Relaxed point defects in Ca6Ge2O (P21/c)

Each is one defect in a periodic cell, named by the atoms that it adds and removes. Nearby atoms may have rearranged, and its site needn't be the most stable one. Unless it was free, the lattice is the bulk crystal's, which may come from another functional.

One interstitial H atom (Ca36Ge12HO6, atomic moments summing to 0.2 μB), relaxed in HSE06:
55
Lattice="6.7788 6.9097 -0.0026 6.7913 0 9.6315 6.7664 -6.9097 -9.6367" pbc="T T T"
Ge 6.913 -3.783 -7.259
Ge 10.119 -0.323 -7.255
Ca 13.202 0.032 -7.251
Ca 10.684 -3.448 -7.174
Ca 8.272 -2.09 -5.196
Ca 8.804 1.476 -5.17
Ca 8.81 -5.446 -5.075
O 3.394 -3.46 -4.827
O 10.188 -3.458 -4.783
Ca 11.527 -1.478 -4.498
Ca 12.106 2.052 -4.458
Ca 12.091 -4.841 -4.37
Ca 9.683 3.348 -2.475
Ca 9.724 -3.498 -2.409
Ge 6.718 -3.188 -2.372
Ge 13.497 -3.126 -2.364
Ca 7.288 -0.183 -2.369
Ge 10.254 0.281 -2.411
Ge 17.003 0.297 -2.374
Ca 13.98 -0.059 -2.345
Ca 5.542 2.018 -0.528
Ca 4.855 -1.423 -0.38
Ca 18.455 -1.32 -0.352
Ca 12.282 -4.922 -0.268
Ca 11.611 -1.389 -0.319
Ca 12.174 1.958 -0.295
O 0.051 -0.007 0.01
O 6.75 0.008 -0.014
O 13.561 -0.005 0.007
Ca 14.922 -1.932 0.307
Ca 15.509 1.413 0.334
Ca 8.168 4.919 0.339
Ca 2.122 1.306 0.435
Ca 8.71 1.352 0.398
Ca 8.106 -1.955 0.457
H 4.177 1.817 1.031
Ca 5.963 0.306 2.269
Ge 10.172 -0.296 2.424
Ca 13.151 0.056 2.364
Ge 13.606 3.086 2.411
Ge 6.882 3.177 2.404
Ca 10.678 -3.373 2.465
Ca 10.584 3.507 2.484
Ge 3.099 -0.487 2.593
Ca 8.197 -2.034 4.392
Ca 8.762 1.449 4.418
Ca 8.213 4.803 4.534
O 10.15 3.383 4.845
Ca 11.517 5.441 5.127
Ca 11.539 -1.485 5.157
Ca 12.103 2.037 5.152
Ca 9.708 3.354 7.119
Ge 13.494 3.862 7.146
Ge 10.282 0.301 7.232
Ca 7.294 -0.043 7.298

One interstitial H atom (Ca36Ge12HO6, charge -1), relaxed in HSE06:
55
Lattice="6.7788 6.9097 -0.0026 6.7913 0 9.6315 6.7664 -6.9097 -9.6367" pbc="T T T"
Ca 10.702 -3.502 -7.263
Ca 13.221 0.063 -7.257
Ge 6.867 -3.759 -7.224
Ge 10.135 -0.249 -7.218
Ca 8.296 -2.071 -5.22
Ca 8.797 -5.427 -5.064
Ca 8.775 1.503 -5.125
O 10.177 -3.446 -4.805
Ca 11.518 -1.475 -4.534
Ca 12.086 2.036 -4.468
Ca 12.079 -4.836 -4.389
Ca 9.715 3.392 -2.468
Ca 9.742 -3.48 -2.417
Ge 6.718 -3.186 -2.375
Ge 13.448 -3.105 -2.381
Ca 7.273 -0.17 -2.366
Ge 10.25 0.281 -2.398
Ge 17.01 0.327 -2.385
Ca 13.975 -0.058 -2.338
Ca 5.531 2.086 -0.541
Ca 4.848 -1.379 -0.365
Ca 12.284 -4.928 -0.274
Ca 11.626 -1.394 -0.306
Ca 18.404 -1.337 -0.34
Ca 12.175 1.971 -0.289
O 0.051 0 0.007
O 6.765 0.008 -0.028
O 13.566 0.002 0.009
Ca 14.957 -1.985 0.322
Ca 15.507 1.409 0.321
Ca 8.151 4.933 0.347
Ca 8.105 -1.951 0.445
Ca 2.194 1.318 0.42
Ca 8.7 1.36 0.389
H 4.347 1.533 1.09
Ca 5.946 0.304 2.255
Ge 10.175 -0.289 2.414
Ca 13.164 0.066 2.357
Ge 13.597 3.108 2.411
Ge 6.905 3.164 2.416
Ca 10.644 -3.407 2.462
Ca 10.561 3.526 2.489
Ge 3.063 -0.49 2.635
Ca 8.209 -2.018 4.403
Ca 8.762 1.445 4.428
Ca 8.201 4.8 4.563
O 10.177 -3.45 4.807
O 10.147 3.381 4.86
Ca 11.565 -1.502 5.115
Ca 11.502 5.443 5.137
Ca 12.081 2.035 5.154
Ge 13.539 3.847 7.107
Ge 10.256 0.255 7.198
Ca 9.684 3.346 7.175
Ca 7.264 -0.06 7.3
